Relaxed structures from a DFT study of interstitial H in amorphous In-Ga oxide (In:Ga = 1:2)

They can include metastable forms and reference structures, such as a clean host or a free molecule. Learned potentials proposed many of the starting structures, and made any amorphous part.

A periodic cell (Ga48HIn24O108, charge +1), relaxed in HSE06:
181
Lattice="13.0356 0 0 0 13.0356 0 0 0 13.0356" pbc="T T T"
Ga 10.966 0.464 0.108
O 1.14 6.422 0.133
O 3.936 2.729 0.153
O 6.446 4.633 0.298
O 4.257 11.005 0.288
O 6.207 8.892 0.397
O 11.444 2.183 0.515
Ga 0.006 3.15 0.645
O 3.88 5.651 0.748
O 8.825 8.315 0.662
Ga 10.035 9.789 0.759
In 2.847 1.074 0.989
Ga 4.786 4.086 1.044
O 3.361 8.577 1.015
In 2.358 10.474 1.258
In 5.722 12.187 1.257
O 7.196 2.305 1.403
Ga 7.902 4.093 1.376
In 10.357 6.828 1.381
O 0.504 9.414 1.409
O 10.984 12.584 1.697
O 1.522 12.521 1.784
O 0.976 4.007 1.934
Ga 0.927 5.876 1.864
O 8.938 10.725 1.878
O 9.08 5.347 2.058
O 10.958 8.752 2.054
In 7.423 9.25 2.079
In 4.115 7.101 2.239
O 4.358 0.312 2.262
O 12.225 6.223 2.335
O 7.576 12.969 2.445
Ga 9.344 12.376 2.607
O 4.753 3.743 2.837
O 6.084 10.769 2.774
In 12.785 12.805 2.844
Ga 12.508 9.194 2.933
O 2.314 1.788 3.041
O 5.903 6.194 2.999
O 2.282 6.355 3.023
Ga 7.657 1.792 3.144
O 12.535 1.806 3.056
O 2.958 10.694 3.279
O 7.531 3.811 3.381
O 9.519 1.527 3.518
Ga 0.964 3.016 3.512
In 2.814 12.711 3.616
O 4.869 8.419 3.663
O 12.586 10.911 3.708
Ga 4.59 10.158 3.779
Ga 8.826 5.174 3.949
O 7.796 8.331 3.881
Ga 11.123 2.548 4.067
Ga 5.906 4.654 4.094
O 10.005 6.671 4.157
In 3.913 2.488 4.27
In 12.04 6.139 4.413
Ga 6.242 7.393 4.434
O 12.919 8.13 4.393
In 6.87 12.053 4.377
O 12.595 3.909 4.465
O 9.292 12.13 4.451
O 6.79 1.071 4.651
O 10.009 3.948 4.748
Ga 2.647 5.615 4.681
O 2.236 3.785 4.81
Ga 9.311 8.174 4.93
O 1.049 12.783 4.907
O 7.327 5.831 5.144
O 4.304 6.052 5.225
O 3.558 0.659 5.319
Ga 0.369 11.121 5.346
O 5.117 11.104 5.266
Ga 9.383 0.731 5.427
O 5.378 3.411 5.42
O 10.448 9.55 5.372
O 11.156 1.321 5.545
O 1.128 6.132 5.614
O 7.585 10.518 5.619
Ga 1.003 8.009 5.946
O 1.567 9.878 5.923
Ga 9.319 10.93 6.05
O 5.935 8.115 6.2
Ga 1.964 0.811 6.339
O 8.583 2.151 6.364
In 0.42 4.245 6.388
O 11.648 5.625 6.396
In 6.525 2.147 6.549
O 0.657 2.051 6.603
Ga 9.723 3.546 6.554
Ga 6.054 9.966 6.565
O 9.048 7.551 6.736
O 2.851 7.958 6.707
O 12.262 11.165 6.788
Ga 4.476 7.06 6.884
O 9.291 12.575 6.919
Ga 12.017 1.536 7.148
Ga 7.423 6.154 7.054
Ga 11.405 9.538 7.139
O 8.867 4.96 7.33
O 12.667 8.197 7.334
Ga 2.77 9.713 7.35
O 6.306 0.26 7.426
Ga 10.271 6.247 7.355
O 5.657 5.714 7.52
O 1.963 12.258 7.5
O 11.192 3.144 7.633
In 4.365 12.691 7.613
O 3.265 1.444 7.662
O 4.429 10.537 7.652
O 9.732 10.016 7.778
O 7.029 10.085 8.207
O 0.707 4.324 8.374
Ga 8.438 8.817 8.417
H 2.088 12.534 8.443
O 6.4 3.169 8.489
In 8.052 12.707 8.53
O 12.045 0.484 8.636
O 3.346 4.333 8.667
O 7.548 7.163 8.692
In 0.021 11.653 8.678
Ga 5.172 4.522 8.848
O 4.621 7.908 8.779
Ga 2.969 2.544 9.025
O 1.963 9.58 9.006
O 10.74 6.087 9.109
O 8.802 1.553 9.226
In 11.885 4.294 9.346
O 12.033 9.989 9.334
In 0.265 8.221 9.394
O 1.976 7.027 9.457
Ga 1.779 5.216 9.636
In 5.568 10.554 9.691
O 4.305 12.361 9.747
Ga 7.734 2.924 9.787
Ga 6.056 7.31 9.805
Ga 3.216 8.347 9.939
O 1.437 12.285 10.024
In 10.595 0.942 10.102
O 9.338 8.559 10.059
O 9.556 12.092 10.154
O 6.893 12.198 10.204
O 1.611 2.459 10.281
O 4.214 2.417 10.425
O 5.611 5.548 10.367
O 8.276 4.538 10.514
O 0.028 5.575 10.463
In 9.436 6.517 10.638
In 10.382 10.224 10.619
O 10.99 2.954 10.674
O 6.363 8.899 10.738
O 3.881 10.001 10.895
In 5.26 0.712 11.031
Ga 2.792 11.524 11.165
In 0.915 0.782 11.292
O 6.867 2.169 11.263
O 2.606 4.822 11.313
O 12.959 8.157 11.465
O 11.96 0.203 11.611
Ga 6.917 5.145 11.637
O 3.783 7.626 11.593
Ga 8.138 12.104 11.612
Ga 2.893 3.04 11.675
O 7.672 6.839 11.679
O 3.031 0.185 12.039
Ga 12.609 6.301 12.063
O 8.579 10.376 12.099
Ga 7.586 8.672 12.175
O 10.748 6.596 12.331
O 1.504 10.675 12.314
Ga 10.655 3.492 12.412
Ga 2.859 6.29 12.413
O 9.205 0.487 12.462
O 11.312 10.232 12.527
Ga 0.049 9.573 12.636
O 6.623 13.006 12.631
Ga 4.482 9.182 12.678
Ga 7.794 1.728 12.802
O 1.314 2.132 12.887
O 12.132 4.517 12.855
O 8.941 3.381 12.957

A periodic cell (Ga48HIn24O108, charge +1), relaxed in r2SCAN:
181
Lattice="13.0356 0 0 0 13.0356 0 0 0 13.0356" pbc="T T T"
O 3.899 2.809 0.013
Ga 10.949 0.508 0.135
O 1.149 6.438 0.115
O 4.279 10.995 0.243
O 6.444 4.616 0.321
O 6.201 8.85 0.426
O 11.325 2.245 0.587
Ga 13.002 3.101 0.692
O 8.812 8.272 0.651
Ga 10.002 9.785 0.689
O 3.881 5.668 0.775
In 2.88 1.136 0.939
Ga 4.768 4.088 1.018
O 3.37 8.551 1.019
In 5.744 12.178 1.248
In 10.347 6.816 1.339
In 2.377 10.452 1.266
O 7.268 2.299 1.435
Ga 7.906 4.103 1.406
O 0.516 9.389 1.385
O 10.985 12.579 1.696
Ga 0.947 5.878 1.849
O 1.595 12.509 1.769
O 1.003 4.01 1.91
O 8.941 10.68 1.892
O 10.951 8.741 1.996
O 9.092 5.345 2.096
In 7.414 9.206 2.117
O 4.41 0.365 2.244
O 12.22 6.189 2.293
In 4.145 7.095 2.275
O 7.631 12.966 2.492
Ga 9.371 12.308 2.631
O 4.76 3.739 2.817
O 6.091 10.774 2.783
In 12.823 12.817 2.762
Ga 12.489 9.194 2.883
O 2.35 1.801 3.038
O 12.564 1.84 3.023
O 5.948 6.191 3.045
O 2.28 6.353 3.042
Ga 7.697 1.787 3.186
O 2.978 10.698 3.287
O 7.551 3.808 3.425
Ga 1.005 3.038 3.495
O 9.57 1.547 3.596
O 12.544 10.911 3.639
In 2.884 12.732 3.573
O 4.907 8.415 3.685
Ga 4.606 10.15 3.801
Ga 8.825 5.19 3.994
O 7.794 8.341 3.953
Ga 11.155 2.569 4.065
Ga 5.919 4.639 4.109
O 9.98 6.705 4.194
In 3.929 2.505 4.293
In 12.015 6.203 4.366
O 12.923 8.144 4.352
In 6.864 12.069 4.408
O 12.61 3.91 4.461
Ga 6.248 7.379 4.519
O 9.363 12.13 4.481
O 6.705 1.095 4.633
Ga 2.65 5.62 4.711
O 2.223 3.785 4.843
O 10.049 3.982 4.777
O 0.973 12.785 4.767
Ga 9.328 8.225 4.987
O 7.319 5.806 5.232
O 4.306 6.063 5.258
Ga 0.329 11.082 5.271
O 5.103 11.104 5.284
O 3.512 0.713 5.395
O 5.381 3.426 5.448
O 10.494 9.59 5.411
Ga 9.511 0.72 5.46
O 11.307 1.343 5.593
O 1.123 6.157 5.631
O 7.594 10.549 5.66
O 1.587 9.875 5.806
Ga 1.005 8.037 5.931
Ga 9.345 10.94 6.082
Ga 1.846 0.582 6.196
O 8.614 2.124 6.341
O 5.919 8.104 6.264
In 0.265 4.358 6.378
O 11.637 5.714 6.379
In 6.518 2.089 6.559
Ga 9.725 3.534 6.563
Ga 6.051 9.97 6.6
O 2.851 7.983 6.719
O 9.068 7.615 6.793
O 12.369 11.25 6.804
O 0.919 1.997 6.961
Ga 4.457 7.034 6.967
O 9.361 12.592 6.955
Ga 12.089 1.52 7.245
Ga 7.324 5.991 7.164
O 12.674 8.237 7.311
Ga 11.465 9.666 7.261
Ga 2.783 9.782 7.264
O 2.131 12.216 7.346
O 6.229 0.195 7.444
O 8.896 4.948 7.368
Ga 10.25 6.293 7.361
O 11.3 3.201 7.579
O 5.56 5.619 7.636
O 4.469 10.493 7.69
In 4.215 12.676 7.719
O 9.744 10.064 7.832
O 3.561 1.698 8.016
O 7.075 10.083 8.229
O 6.511 3.187 8.416
O 0.734 4.215 8.369
Ga 8.453 8.774 8.387
Ga 2.095 2.802 8.457
In 8.023 12.651 8.518
O 3.202 4.383 8.615
In 0.452 11.619 8.632
O 12.203 0.495 8.728
O 7.54 7.096 8.725
O 4.628 7.887 8.812
H 4.043 1.949 8.884
O 1.908 9.708 8.913
Ga 5.062 4.289 8.963
O 10.778 6.104 9.102
O 8.846 1.523 9.171
O 12.097 10.076 9.257
In 11.85 4.299 9.398
O 1.982 7.135 9.421
In 0.248 8.274 9.37
Ga 1.841 5.336 9.649
Ga 7.793 2.901 9.745
In 5.599 10.534 9.709
O 4.341 12.343 9.818
Ga 6.031 7.216 9.854
Ga 3.231 8.423 9.934
O 9.361 8.54 10.036
In 10.607 0.873 10.096
O 4.516 2.6 10.201
O 9.536 12.064 10.153
O 6.904 12.194 10.241
O 1.501 12.327 10.207
O 1.699 2.473 10.268
O 5.59 5.437 10.408
O 0.076 5.604 10.396
O 8.321 4.526 10.468
In 10.427 10.225 10.548
In 9.398 6.497 10.603
O 10.992 2.925 10.677
O 6.356 8.852 10.759
O 3.87 9.995 10.881
In 5.307 0.752 11.05
Ga 2.909 11.613 11.24
In 0.837 0.856 11.276
O 6.939 2.194 11.267
Ga 3.166 3.112 11.348
O 2.667 4.884 11.28
O 12.954 8.165 11.446
O 11.916 0.205 11.644
Ga 6.945 5.047 11.637
O 3.815 7.623 11.577
Ga 8.161 12.086 11.635
O 7.636 6.785 11.677
O 3.308 0.294 12.046
Ga 12.63 6.296 12.037
O 8.595 10.347 12.129
Ga 7.572 8.626 12.19
O 10.753 6.529 12.288
O 1.567 10.668 12.33
O 9.222 0.5 12.446
Ga 10.643 3.537 12.407
Ga 2.885 6.32 12.437
O 11.324 10.23 12.487
Ga 0.073 9.599 12.613
Ga 4.494 9.155 12.671
O 6.685 13.025 12.664
Ga 7.835 1.735 12.817
O 12.203 4.481 12.778
O 8.914 3.469 12.923
O 1.135 1.9 13.027

A periodic cell (Ga48HIn24O108, charge +1), relaxed in HSE06:
181
Lattice="13.0356 0 0 0 13.0356 0 0 0 13.0356" pbc="T T T"
O 3.884 2.826 0.012
Ga 10.953 0.495 0.138
O 1.143 6.421 0.121
O 4.25 10.99 0.234
O 6.457 4.596 0.31
O 6.202 8.88 0.414
O 11.358 2.225 0.581
Ga 13.015 3.109 0.654
O 8.805 8.272 0.663
Ga 10.006 9.767 0.677
O 3.898 5.679 0.775
In 2.879 1.149 0.93
Ga 4.773 4.093 1.01
O 3.376 8.566 1.055
In 5.715 12.163 1.229
In 10.345 6.816 1.338
In 2.364 10.46 1.274
O 7.288 2.28 1.44
Ga 7.923 4.084 1.394
O 0.511 9.404 1.383
O 10.992 12.587 1.709
O 1.583 12.525 1.771
O 0.965 4.005 1.912
Ga 0.923 5.87 1.853
O 8.956 10.669 1.881
O 10.964 8.734 1.98
O 9.095 5.344 2.083
In 7.423 9.213 2.107
O 4.398 0.356 2.212
O 12.208 6.193 2.308
In 4.117 7.091 2.292
O 7.648 12.948 2.501
Ga 9.383 12.285 2.639
O 4.78 3.717 2.8
O 6.093 10.773 2.756
In 12.825 12.819 2.772
Ga 12.487 9.205 2.881
O 2.349 1.82 3.015
O 2.264 6.337 3.037
O 12.559 1.822 3.073
O 5.913 6.183 3.059
Ga 7.716 1.764 3.186
O 2.997 10.734 3.272
O 7.569 3.805 3.408
Ga 0.984 3.035 3.495
O 9.574 1.554 3.62
O 12.559 10.918 3.645
In 2.883 12.761 3.556
O 4.9 8.416 3.674
Ga 4.609 10.151 3.78
O 7.784 8.339 3.939
Ga 8.834 5.188 3.985
Ga 11.153 2.564 4.095
Ga 5.944 4.614 4.079
O 9.97 6.711 4.189
In 3.898 2.546 4.289
In 12.001 6.233 4.37
O 12.923 8.156 4.351
In 6.871 12.052 4.391
O 12.603 3.914 4.482
Ga 6.239 7.377 4.508
O 9.384 12.129 4.487
O 6.774 1.066 4.659
Ga 2.619 5.625 4.716
O 2.211 3.793 4.822
O 10.043 3.983 4.787
O 0.989 12.786 4.772
Ga 9.315 8.227 4.988
O 7.316 5.805 5.222
O 4.262 6.067 5.274
Ga 0.345 11.091 5.274
O 5.124 11.09 5.26
O 3.504 0.747 5.36
O 5.399 3.407 5.416
O 10.479 9.591 5.414
Ga 9.487 0.724 5.465
O 11.283 1.352 5.624
O 1.097 6.167 5.631
O 7.595 10.545 5.647
O 1.595 9.883 5.811
Ga 0.997 8.051 5.94
Ga 9.335 10.943 6.086
Ga 1.864 0.588 6.194
O 5.897 8.103 6.246
O 8.61 2.128 6.37
In 0.215 4.394 6.392
O 11.616 5.75 6.375
In 6.517 2.089 6.558
Ga 9.722 3.532 6.568
Ga 6.049 9.965 6.585
O 2.83 7.987 6.732
O 9.082 7.624 6.793
O 12.391 11.253 6.809
Ga 4.439 7.035 6.949
O 0.927 1.989 6.969
O 9.31 12.593 6.953
Ga 12.101 1.537 7.249
Ga 7.305 5.972 7.151
O 12.68 8.264 7.324
Ga 11.466 9.683 7.255
Ga 2.791 9.783 7.268
O 8.882 4.947 7.353
Ga 10.227 6.285 7.376
O 2.145 12.24 7.36
O 6.207 0.23 7.484
O 11.309 3.221 7.576
O 5.545 5.625 7.64
O 4.469 10.511 7.679
O 9.75 10.072 7.827
In 4.212 12.681 7.777
O 3.556 1.701 8.031
O 7.059 10.039 8.212
O 6.509 3.196 8.423
O 0.731 4.22 8.358
Ga 8.46 8.767 8.369
Ga 2.088 2.807 8.455
In 8.015 12.699 8.531
O 3.197 4.38 8.634
In 0.462 11.639 8.635
O 12.201 0.502 8.725
O 7.539 7.089 8.694
O 4.606 7.887 8.802
H 4.039 1.958 8.887
O 1.921 9.72 8.916
Ga 5.059 4.293 8.972
O 10.753 6.054 9.11
O 8.853 1.531 9.2
O 12.107 10.105 9.263
In 11.856 4.286 9.408
O 1.968 7.145 9.44
In 0.273 8.328 9.368
Ga 1.836 5.344 9.651
In 5.617 10.515 9.704
Ga 7.78 2.903 9.763
Ga 6.029 7.22 9.795
O 4.366 12.333 9.846
Ga 3.233 8.421 9.947
O 9.396 8.524 9.998
In 10.618 0.862 10.094
O 4.521 2.6 10.212
O 9.55 12.065 10.163
O 6.925 12.158 10.229
O 1.508 12.32 10.224
O 1.701 2.465 10.263
O 5.6 5.463 10.402
O 0.079 5.573 10.406
O 8.312 4.519 10.494
In 10.425 10.22 10.533
In 9.423 6.504 10.623
O 11.005 2.909 10.673
O 6.369 8.822 10.734
O 3.89 9.992 10.875
In 5.304 0.748 11.064
In 0.839 0.854 11.267
O 6.947 2.142 11.267
Ga 3.164 3.115 11.341
O 2.67 4.888 11.277
Ga 2.924 11.604 11.263
O 12.974 8.167 11.434
O 11.923 0.218 11.644
Ga 6.945 5.085 11.639
O 3.777 7.641 11.603
Ga 8.168 12.068 11.631
O 7.687 6.788 11.704
Ga 12.636 6.302 12.026
O 3.329 0.292 12.055
O 8.6 10.323 12.109
Ga 7.563 8.623 12.187
O 10.774 6.56 12.298
O 1.573 10.66 12.337
Ga 10.651 3.499 12.404
Ga 2.879 6.308 12.445
O 9.221 0.469 12.469
O 11.321 10.211 12.469
Ga 0.075 9.597 12.609
Ga 4.477 9.152 12.688
O 6.682 12.988 12.661
Ga 7.84 1.708 12.823
O 12.184 4.478 12.769
O 8.932 3.425 12.931
O 1.152 1.911 12.998

A periodic cell (Ga48HIn24O108, charge -1), relaxed in r2SCAN:
181
Lattice="13.0356 0 0 0 13.0356 0 0 0 13.0356" pbc="T T T"
O 3.901 2.771 0.148
O 1.144 6.435 0.128
Ga 10.789 0.463 0.229
O 6.457 4.663 0.317
O 6.227 8.802 0.417
O 4.327 10.923 0.361
O 11.459 2.177 0.504
Ga 0.031 3.117 0.599
O 3.883 5.651 0.748
O 8.865 8.353 0.656
Ga 10.073 9.869 0.794
In 2.865 1.061 0.963
Ga 4.794 4.089 1.038
O 3.35 8.507 0.998
H 9.35 0.7 1.293
In 2.386 10.428 1.28
In 5.74 12.201 1.286
O 7.193 2.318 1.404
Ga 7.91 4.091 1.389
In 10.345 6.858 1.389
O 0.509 9.371 1.422
O 11.167 12.329 1.647
O 8.893 10.816 1.82
O 1.588 12.49 1.758
O 0.987 3.986 1.89
Ga 0.929 5.864 1.854
O 9.087 5.343 2.077
O 10.935 8.788 2.105
In 7.445 9.283 2.079
O 4.388 0.349 2.302
O 12.212 6.188 2.299
In 4.139 7.08 2.261
Ga 9.324 12.52 2.488
O 7.431 12.977 2.55
O 4.743 3.785 2.843
O 6.065 10.723 2.797
In 12.826 12.765 2.817
O 2.307 1.794 2.981
O 5.947 6.212 3.008
O 2.281 6.324 3.027
Ga 12.513 9.193 2.962
O 12.507 1.793 3.062
Ga 7.588 1.811 3.179
O 2.944 10.651 3.308
O 7.504 3.825 3.407
Ga 0.957 2.989 3.48
O 9.466 1.596 3.602
In 2.831 12.692 3.6
O 4.826 8.381 3.743
O 12.635 10.872 3.74
Ga 4.585 10.131 3.806
O 7.829 8.359 3.893
Ga 8.816 5.172 3.975
Ga 11.121 2.552 4.106
Ga 5.876 4.686 4.145
In 3.943 2.447 4.233
O 10.006 6.679 4.156
O 12.596 3.911 4.439
In 12.034 6.104 4.399
Ga 6.283 7.42 4.448
O 12.927 8.061 4.372
In 6.833 12.075 4.409
O 9.288 12.167 4.379
O 6.661 1.119 4.675
Ga 2.661 5.583 4.688
O 2.225 3.753 4.802
O 10.016 3.977 4.799
O 1.011 12.826 4.807
Ga 9.364 8.208 4.935
O 7.33 5.848 5.167
O 4.322 6.036 5.23
O 3.542 0.667 5.283
O 5.09 11.083 5.293
Ga 9.371 0.747 5.421
O 10.503 9.583 5.359
Ga 0.422 11.155 5.362
O 5.331 3.439 5.453
O 11.144 1.341 5.609
O 1.164 6.111 5.644
O 7.591 10.543 5.64
O 1.569 9.822 5.843
Ga 0.999 7.985 5.94
Ga 9.36 10.953 5.976
O 5.979 8.121 6.236
Ga 1.947 0.759 6.324
O 8.514 2.152 6.366
In 0.443 4.198 6.369
O 11.679 5.623 6.403
O 0.635 2.016 6.628
In 6.432 2.101 6.586
Ga 9.68 3.518 6.596
Ga 6.06 9.993 6.599
O 9.051 7.565 6.735
O 2.873 7.975 6.729
O 12.351 11.257 6.832
Ga 4.489 7.08 6.903
O 9.289 12.58 6.89
Ga 7.434 6.193 7.075
Ga 12.01 1.493 7.24
Ga 10.29 6.257 7.333
O 12.664 8.207 7.325
Ga 11.482 9.661 7.271
Ga 2.764 9.781 7.285
O 2.069 12.142 7.287
O 6.174 0.186 7.432
O 8.868 4.977 7.351
O 5.669 5.728 7.537
O 3.243 1.526 7.603
O 11.171 3.131 7.663
O 4.464 10.481 7.696
In 4.169 12.663 7.721
O 9.744 10.046 7.756
O 7.078 10.16 8.242
O 0.714 4.379 8.354
Ga 8.472 8.849 8.421
O 6.345 3.152 8.503
In 7.958 12.597 8.462
O 3.329 4.391 8.649
In 0.443 11.623 8.646
O 7.561 7.197 8.722
O 12.164 0.517 8.795
O 4.647 7.92 8.81
Ga 5.155 4.533 8.857
O 1.913 9.673 8.949
Ga 2.908 2.586 8.98
O 10.755 6.104 9.094
O 8.709 1.512 9.16
In 11.898 4.3 9.341
O 12.102 10.045 9.266
O 2.013 7.086 9.45
In 0.243 8.194 9.391
Ga 1.796 5.265 9.621
In 5.538 10.562 9.712
Ga 7.688 2.885 9.786
O 4.24 12.339 9.808
Ga 6.066 7.311 9.859
Ga 3.228 8.409 9.945
O 9.393 8.57 10.05
O 9.467 11.994 10.012
In 10.455 0.871 10.124
O 1.516 2.564 10.21
O 6.809 12.245 10.22
O 1.432 12.399 10.25
O 4.126 2.426 10.399
O 5.618 5.532 10.386
O 0.025 5.687 10.402
O 8.288 4.51 10.481
In 9.436 6.517 10.615
In 10.45 10.254 10.588
O 11.067 2.9 10.663
O 6.374 8.921 10.768
O 3.849 10.002 10.926
In 5.224 0.736 11.09
In 0.498 0.982 11.052
Ga 2.837 11.635 11.241
O 6.792 2.251 11.311
O 2.571 4.836 11.316
O 12.973 8.179 11.472
Ga 6.943 5.101 11.638
O 3.837 7.603 11.573
Ga 8.115 12.104 11.551
O 11.776 0.134 11.674
Ga 2.827 3.027 11.664
O 7.67 6.831 11.666
O 9.202 0.616 12.067
Ga 12.615 6.316 12.058
O 8.589 10.396 12.079
O 3.42 0.159 12.168
Ga 7.621 8.683 12.186
O 10.75 6.579 12.331
O 1.57 10.649 12.348
Ga 10.669 3.473 12.389
Ga 2.872 6.306 12.416
O 11.33 10.2 12.511
Ga 0.078 9.597 12.65
Ga 4.511 9.143 12.689
O 6.722 13.013 12.684
Ga 7.806 1.709 12.796
O 1.304 2.07 12.77
O 12.188 4.489 12.763
O 8.949 3.408 12.944

A periodic cell (Ga48HIn24O108, charge -1), relaxed in HSE06:
181
Lattice="13.0356 0 0 0 13.0356 0 0 0 13.0356" pbc="T T T"
O 1.136 6.418 0.138
Ga 10.817 0.443 0.223
O 3.9 2.78 0.156
O 6.463 4.657 0.307
O 6.229 8.834 0.388
O 4.3 10.94 0.36
O 11.467 2.156 0.508
Ga 0.016 3.128 0.603
O 8.864 8.349 0.653
O 3.887 5.663 0.76
Ga 10.079 9.852 0.763
In 2.872 1.071 0.971
Ga 4.797 4.101 1.037
O 3.369 8.537 1.043
H 9.35 0.686 1.335
In 2.375 10.443 1.291
In 5.725 12.189 1.283
O 7.189 2.303 1.402
Ga 7.914 4.078 1.381
In 10.346 6.856 1.382
O 0.514 9.37 1.41
O 11.194 12.324 1.633
O 8.901 10.807 1.785
O 1.59 12.503 1.763
O 0.944 3.989 1.912
Ga 0.904 5.86 1.864
In 7.462 9.271 2.049
O 9.077 5.355 2.065
O 10.947 8.785 2.075
O 4.385 0.35 2.288
O 12.198 6.203 2.316
In 4.106 7.079 2.284
Ga 9.33 12.495 2.473
O 7.396 12.96 2.538
O 4.738 3.776 2.836
O 6.073 10.688 2.762
In 12.833 12.762 2.819
Ga 12.515 9.192 2.949
O 2.287 1.812 2.972
O 5.912 6.207 3.017
O 2.26 6.316 3.033
O 12.492 1.773 3.107
Ga 7.621 1.786 3.154
O 2.972 10.688 3.304
O 7.508 3.821 3.381
Ga 0.913 2.984 3.493
O 9.467 1.626 3.584
In 2.841 12.719 3.596
O 12.666 10.866 3.727
O 4.796 8.369 3.769
Ga 4.598 10.125 3.79
O 7.823 8.337 3.856
Ga 8.814 5.181 3.963
Ga 11.092 2.536 4.128
Ga 5.888 4.662 4.12
In 3.861 2.512 4.241
O 9.991 6.695 4.161
In 12.01 6.12 4.404
Ga 6.279 7.418 4.433
O 12.927 8.065 4.367
In 6.905 11.993 4.372
O 9.287 12.167 4.351
O 12.564 3.918 4.453
Ga 2.62 5.591 4.702
O 7.031 1.013 4.807
O 2.185 3.765 4.798
O 9.997 3.991 4.797
O 1.03 12.817 4.795
Ga 9.345 8.229 4.931
O 7.323 5.845 5.157
O 4.29 5.984 5.246
O 3.528 0.714 5.267
O 5.152 11.076 5.261
Ga 0.449 11.151 5.349
Ga 9.193 0.808 5.4
O 5.387 3.349 5.388
O 10.5 9.594 5.351
O 11.03 1.351 5.624
O 7.631 10.457 5.607
O 1.132 6.113 5.656
Ga 0.986 7.989 5.942
O 1.579 9.82 5.864
Ga 9.366 10.98 5.961
O 5.966 8.105 6.221
Ga 1.935 0.774 6.318
In 0.375 4.208 6.388
O 11.659 5.657 6.402
O 8.522 2.229 6.488
O 0.595 2.009 6.577
In 6.456 2.105 6.623
Ga 9.703 3.57 6.601
Ga 6.074 9.98 6.579
O 9.07 7.601 6.739
O 2.866 7.956 6.723
O 12.354 11.267 6.795
O 9.158 12.6 6.846
Ga 4.479 7.06 6.877
Ga 7.427 6.193 7.063
Ga 11.967 1.497 7.193
Ga 11.482 9.682 7.23
O 12.667 8.239 7.334
Ga 2.782 9.752 7.296
O 2.044 12.173 7.297
O 8.878 5.024 7.35
Ga 10.292 6.289 7.362
O 6.127 0.243 7.511
O 5.665 5.729 7.541
O 3.209 1.526 7.619
O 11.211 3.173 7.638
O 9.762 10.085 7.74
O 4.462 10.505 7.669
In 4.137 12.677 7.77
O 7.067 10.134 8.214
O 0.724 4.353 8.36
Ga 8.491 8.858 8.375
O 6.351 3.176 8.531
In 7.947 12.649 8.486
In 0.386 11.718 8.614
O 12.111 0.51 8.734
O 3.338 4.387 8.681
O 7.564 7.211 8.686
O 4.628 7.918 8.799
Ga 5.161 4.548 8.877
Ga 2.91 2.59 8.998
O 1.972 9.654 8.969
O 10.767 6.071 9.113
O 8.714 1.507 9.224
O 12.127 10.103 9.257
In 11.909 4.273 9.356
In 0.289 8.296 9.377
O 1.98 7.082 9.474
Ga 1.783 5.261 9.634
In 5.549 10.545 9.694
Ga 7.684 2.888 9.817
Ga 6.074 7.326 9.797
O 4.25 12.321 9.833
Ga 3.232 8.389 9.957
O 9.446 8.562 9.98
O 9.483 12.003 10.02
In 10.481 0.867 10.134
O 1.536 2.526 10.246
O 6.822 12.206 10.216
O 1.425 12.366 10.244
O 4.139 2.408 10.404
O 5.636 5.573 10.385
O 8.283 4.509 10.512
O 0.043 5.576 10.459
In 9.476 6.539 10.626
In 10.456 10.254 10.556
O 11.037 2.9 10.664
O 6.396 8.904 10.729
O 3.882 9.995 10.933
In 5.22 0.718 11.103
In 0.591 0.934 11.146
Ga 2.846 11.611 11.24
O 6.796 2.199 11.318
O 2.599 4.831 11.318
O 12.993 8.172 11.445
Ga 8.124 12.084 11.547
Ga 6.953 5.149 11.642
O 3.792 7.62 11.604
O 11.811 0.16 11.665
Ga 2.852 3.029 11.664
O 7.729 6.844 11.676
O 8.602 10.37 12.047
O 9.215 0.573 12.111
Ga 12.621 6.31 12.052
O 3.377 0.173 12.156
Ga 7.614 8.686 12.168
O 10.774 6.615 12.335
Ga 10.662 3.442 12.396
Ga 2.864 6.291 12.425
O 1.577 10.641 12.351
O 11.335 10.183 12.479
Ga 0.085 9.584 12.636
Ga 4.493 9.155 12.705
O 6.712 12.978 12.677
Ga 7.807 1.678 12.804
O 1.308 2.083 12.808
O 12.14 4.492 12.805
O 8.952 3.367 12.963
